Relaxed structures: P63/mcm Y5Si3(0001) on P63/mmc InSe(0001)

1 cell of Y5Si3(0001) on 4 of InSe(0001), with [2-1-10] along [11-20]; the film is strained by −4.6% and −4.6% in the plane and +2.8% along its normal. The learned potential PET-MAD placed the film on the substrate, for up to three pairs of terminations. DFT then relaxed up to 6 Å on each side of the interface, with the rest of the substrate held and the rest of the film rigid, and the same atoms of each slab alone.

The interface (24 In, 24 Se, 12 Si and 20 Y atoms), relaxed in r2SCAN+rVV10:
80
Lattice="8.0513 0 0 -4.0256 6.9726 0 0 0 50.4" pbc="T T F"
Se 0.006 2.33 7.214
Se 4.032 2.33 7.214
Se -2.006 5.816 7.214
Se 2.019 5.816 7.214
In 2.019 1.17 8.484
In 6.044 1.17 8.484
In 0.006 4.656 8.484
In 4.032 4.656 8.484
In 2.013 1.162 11.281
In 6.038 1.162 11.281
In 0 4.648 11.281
In 4.026 4.648 11.281
Se 0 2.324 12.549
Se 4.026 2.324 12.549
Se -2.013 5.81 12.549
Se 2.013 5.81 12.549
Se 2.013 1.162 15.678
Se 6.038 1.162 15.678
Se 0 4.648 15.678
Se 4.026 4.648 15.678
In 0 2.324 16.946
In 4.026 2.324 16.946
In -2.013 5.81 16.946
In 2.013 5.81 16.946
In 0 2.324 19.737
In 4.026 2.324 19.737
In -2.013 5.81 19.737
In 2.013 5.81 19.737
Se 2.013 1.162 21.004
Se 6.038 1.162 21.004
Se 0 4.648 21.004
Se 4.026 4.648 21.004
Se 0 2.324 24.133
Se 4.026 2.324 24.133
Se -2.013 5.81 24.133
Se 2.013 5.81 24.133
In 2.023 1.112 25.36
In 5.999 1.186 25.351
In 0.034 4.644 25.481
In 4.056 4.695 25.46
In 2.434 2.123 27.94
In 5.88 0.316 28.026
In 3.173 4.803 28.165
In -0.228 4.68 28.414
Se -0.044 1.713 29.125
Se 4.27 1.201 30.148
Se 4.791 5.303 30.29
Y -1.494 3.248 31.057
Y 1.508 0.928 31.35
Se 1.344 4.23 31.354
Y 0.673 6.777 32.63
Y 3.669 4.964 32.845
Si 7.318 0.866 33.293
Si -1.542 5.008 33.449
Si 3.228 2.151 33.569
Y 0.695 3.335 33.944
Y 5.563 2.703 34.936
Y 1.768 0.225 34.976
Y 2.62 6.657 36.453
Si 0.045 2.192 36.689
Si 4.092 0.816 36.835
Y 2.656 3.284 36.814
Y -0.293 5 36.83
Si 4.882 5.004 36.812
Y 1.66 0.33 38.39
Y 5.684 2.654 38.388
Si 7.29 0.784 40.011
Si 3.265 2.201 40.007
Y 0.684 3.293 39.995
Si -1.55 4.979 40.011
Y 3.606 4.979 39.998
Y 0.687 6.666 39.994
Y 1.661 0.332 41.684
Y 5.684 2.652 41.685
Si 4.137 0.681 43.041
Si 0.113 2.302 43.034
Si 4.75 4.979 43.034
Y 2.713 3.155 43.204
Y -0.447 4.978 43.197
Y 2.712 6.804 43.197

The strained slab of P63/mcm Y5Si3(0001) alone (12 Si and 20 Y atoms), relaxed in r2SCAN+rVV10:
32
Lattice="8.0513 0 0 -4.0256 6.9726 0 0 0 25.6" pbc="T T F"
Y 1.735 0.269 7.034
Y 5.621 2.636 7.034
Si 7.318 0.786 8.448
Si -1.598 4.945 8.543
Si 3.302 2.117 8.593
Y 0.676 3.224 8.94
Y 3.622 4.944 8.945
Y 0.69 6.635 8.965
Y 1.648 0.289 10.331
Y 5.721 2.623 10.329
Si 4.082 0.751 11.97
Si 0.065 2.156 12.011
Si 4.889 4.933 11.989
Y 2.639 3.255 12.091
Y -0.269 4.936 12.114
Y 2.643 6.626 12.138
Y 1.668 0.283 13.693
Y 5.691 2.608 13.69
Si 7.298 0.738 15.313
Si 3.273 2.154 15.309
Y 0.693 3.247 15.297
Si -1.542 4.933 15.313
Y 3.614 4.933 15.301
Y 0.695 6.619 15.296
Y 1.669 0.285 16.986
Y 5.692 2.605 16.988
Si 4.145 0.635 18.344
Si 0.121 2.255 18.336
Si 4.758 4.932 18.336
Y 2.721 3.109 18.506
Y -0.439 4.931 18.499
Y 2.72 6.758 18.5

The interface (24 In, 24 Se, 12 Si and 20 Y atoms), relaxed in r2SCAN+rVV10:
80
Lattice="8.0513 0 0 -4.0256 6.9726 0 0 0 50.4" pbc="T T F"
Se 0.006 2.33 6.557
Se 4.032 2.33 6.557
Se -2.006 5.816 6.557
Se 2.019 5.816 6.557
In 2.019 1.17 7.826
In 6.044 1.17 7.826
In 0.006 4.656 7.826
In 4.032 4.656 7.826
In 2.013 1.162 10.624
In 6.038 1.162 10.624
In 0 4.648 10.624
In 4.026 4.648 10.624
Se 0 2.324 11.892
Se 4.026 2.324 11.892
Se -2.013 5.81 11.892
Se 2.013 5.81 11.892
Se 2.013 1.162 15.021
Se 6.038 1.162 15.021
Se 0 4.648 15.021
Se 4.026 4.648 15.021
In 0 2.324 16.288
In 4.026 2.324 16.288
In -2.013 5.81 16.288
In 2.013 5.81 16.288
In 0 2.324 19.079
In 4.026 2.324 19.079
In -2.013 5.81 19.079
In 2.013 5.81 19.079
Se 2.013 1.162 20.347
Se 6.038 1.162 20.347
Se 0 4.648 20.347
Se 4.026 4.648 20.347
Se 0 2.324 23.476
Se 4.026 2.324 23.476
Se -2.013 5.81 23.476
Se 2.013 5.81 23.476
In 1.985 1.129 24.748
In 6.082 1.146 24.752
In 3.99 4.615 24.822
In 0.006 4.662 24.783
In -2.058 5.331 26.994
In 1.824 4.318 27.103
In 5.38 1.478 27.433
In 2.605 1.552 27.515
Se -1.144 3.132 28.91
Se 1.609 6.224 29.027
Se -2.283 6.879 29.459
Se 3.265 3.244 30.111
Y 7.424 0.888 30.411
Y 5.605 3.572 31.48
Y 2.019 5.106 31.681
Y 2.434 1.278 31.844
Si 5.005 0.792 32.659
Si 0.305 3.165 32.664
Si -3.37 5.887 32.743
Y -0.673 5.575 34.02
Y 7.368 0.98 34.081
Y 4.36 1.548 35.679
Y 1.339 3.264 35.718
Y 4.33 5.015 35.697
Si 1.763 0.492 35.832
Si -1.501 3.307 35.918
Si 1.736 6.051 35.891
Y 7.38 0.969 37.45
Y -0.67 5.617 37.452
Y 2.391 1.616 39.02
Y 5.29 3.296 39.035
Y 2.383 4.964 39.026
Si 4.985 0.522 39.108
Si 0.14 3.269 39.113
Si -3.111 6.087 39.1
Y -0.674 5.622 40.638
Y 7.383 0.961 40.822
Y 4.394 1.605 42.178
Y 1.379 3.233 42.168
Y 4.292 5.029 42.176
Si 1.833 0.441 42.389
Si -1.47 3.396 42.362
Si 1.647 6.029 42.377
Y -0.673 5.61 43.893

The strained slab of P63/mcm Y5Si3(0001) alone (12 Si and 20 Y atoms), relaxed in r2SCAN+rVV10:
32
Lattice="8.0513 0 0 -4.0256 6.9726 0 0 0 25.92" pbc="T T F"
Y 7.305 0.987 6.46
Si -3.175 6.113 7.846
Si 0.141 3.18 7.989
Si 5.057 0.567 8.091
Y 2.407 1.512 8.128
Y 5.353 3.374 8.245
Y 2.306 4.969 8.233
Y -0.694 5.601 9.566
Y 7.45 0.927 9.72
Si 1.782 0.472 11.319
Y 4.343 1.584 11.301
Si -1.46 3.279 11.28
Y 1.432 3.261 11.344
Si 1.738 6.048 11.261
Y 4.341 4.955 11.418
Y 7.396 0.944 12.964
Y -0.654 5.592 12.967
Y 2.407 1.591 14.534
Y 5.306 3.272 14.55
Y 2.399 4.939 14.541
Si 5.001 0.498 14.623
Si 0.156 3.244 14.627
Si -3.095 6.062 14.615
Y -0.658 5.598 16.153
Y 7.399 0.936 16.337
Y 4.41 1.58 17.693
Y 1.395 3.208 17.683
Y 4.308 5.004 17.691
Si 1.849 0.416 17.904
Si -1.454 3.372 17.877
Si 1.663 6.004 17.892
Y -0.657 5.585 19.408

The interface (24 In, 24 Se, 12 Si and 20 Y atoms), relaxed in r2SCAN+rVV10:
80
Lattice="8.0513 0 0 -4.0256 6.9726 0 0 0 50.4" pbc="T T F"
Se 0.006 2.33 6.585
Se 4.032 2.33 6.585
Se -2.006 5.816 6.585
Se 2.019 5.816 6.585
In 2.019 1.17 7.855
In 6.044 1.17 7.855
In 0.006 4.656 7.855
In 4.032 4.656 7.855
In 2.013 1.162 10.652
In 6.038 1.162 10.652
In 0 4.648 10.652
In 4.026 4.648 10.652
Se 0 2.324 11.92
Se 4.026 2.324 11.92
Se -2.013 5.81 11.92
Se 2.013 5.81 11.92
Se 2.013 1.162 15.049
Se 6.038 1.162 15.049
Se 0 4.648 15.049
Se 4.026 4.648 15.049
In 0 2.324 16.317
In 4.026 2.324 16.317
In -2.013 5.81 16.317
In 2.013 5.81 16.317
In 0 2.324 19.108
In 4.026 2.324 19.108
In -2.013 5.81 19.108
In 2.013 5.81 19.108
Se 2.013 1.162 20.375
Se 6.038 1.162 20.375
Se 0 4.648 20.375
Se 4.026 4.648 20.375
Se 0 2.324 23.504
Se 4.026 2.324 23.504
Se -2.013 5.81 23.504
Se 2.013 5.81 23.504
In -0.021 4.697 24.747
In 2.002 1.106 24.832
In 6.05 1.184 24.756
In 4.035 4.647 24.768
In 1.668 2.094 27.461
In 0.283 4.555 27.465
In 6.252 1.334 27.638
In 4.333 4.717 27.597
Se 3.991 2.325 28.822
Se 2.228 5.899 28.777
Se -1.635 5.579 28.951
Se -0.005 1.845 29.825
Y 2.473 1.955 31.369
Y -1.149 4.037 31.369
Y 2.883 6.842 31.511
Si 5.257 1.968 32.575
Si 1.458 4.379 32.566
Si -2.542 6.485 32.605
Y 4.086 4.285 33.83
Y 0.046 6.613 33.828
Y 1.052 0.243 35.518
Y 6.106 1.97 35.506
Y 1.058 3.709 35.525
Si 3.274 1.986 35.748
Si -1.544 4.766 35.743
Si 2.475 6.164 35.717
Y 4.087 4.306 37.294
Y 0.06 6.63 37.291
Y 7.144 0.308 38.859
Y 1.995 1.982 38.872
Y -0.906 3.654 38.867
Si 4.892 1.983 38.97
Si 1.67 4.769 38.961
Si -2.354 6.169 38.964
Y 4.084 4.311 40.59
Y 0.066 6.624 40.59
Y 1.026 0.303 42.042
Y 6.172 1.981 42.049
Y 1.026 3.662 42.055
Si 3.344 1.982 42.311
Si -1.586 4.828 42.322
Si 2.439 6.106 42.333
Y 4.086 4.305 43.887
Y 0.047 6.634 43.887

The strained slab of P63/mcm Y5Si3(0001) alone (12 Si and 20 Y atoms), relaxed in r2SCAN+rVV10:
32
Lattice="8.0513 0 0 -4.0256 6.9726 0 0 0 25.6" pbc="T T F"
Y 2.204 2.254 6.944
Y -0.992 4.099 6.945
Y 7.046 0.385 7.013
Si 5.04 2.243 7.154
Si -2.419 6.549 7.155
Si 1.605 4.906 7.277
Y 4.136 4.553 8.572
Y 0.033 6.922 8.572
Y 1.037 0.563 10.2
Y 6.178 2.242 10.197
Y 1.047 3.939 10.203
Si 2.484 6.428 10.248
Si 3.295 2.261 10.311
Si -1.53 5.047 10.31
Y 4.103 4.582 11.924
Y 0.075 6.906 11.921
Y 7.159 0.584 13.489
Y 2.01 2.257 13.503
Y -0.89 3.929 13.498
Si 4.907 2.258 13.6
Si 1.686 5.044 13.592
Si -2.338 6.444 13.594
Y 4.099 4.586 15.22
Y 0.081 6.899 15.22
Y 1.041 0.579 16.672
Y 6.187 2.256 16.679
Y 1.041 3.937 16.685
Si 3.36 2.257 16.941
Si -1.571 5.104 16.953
Si 2.454 6.381 16.963
Y 4.101 4.581 18.517
Y 0.063 6.91 18.517
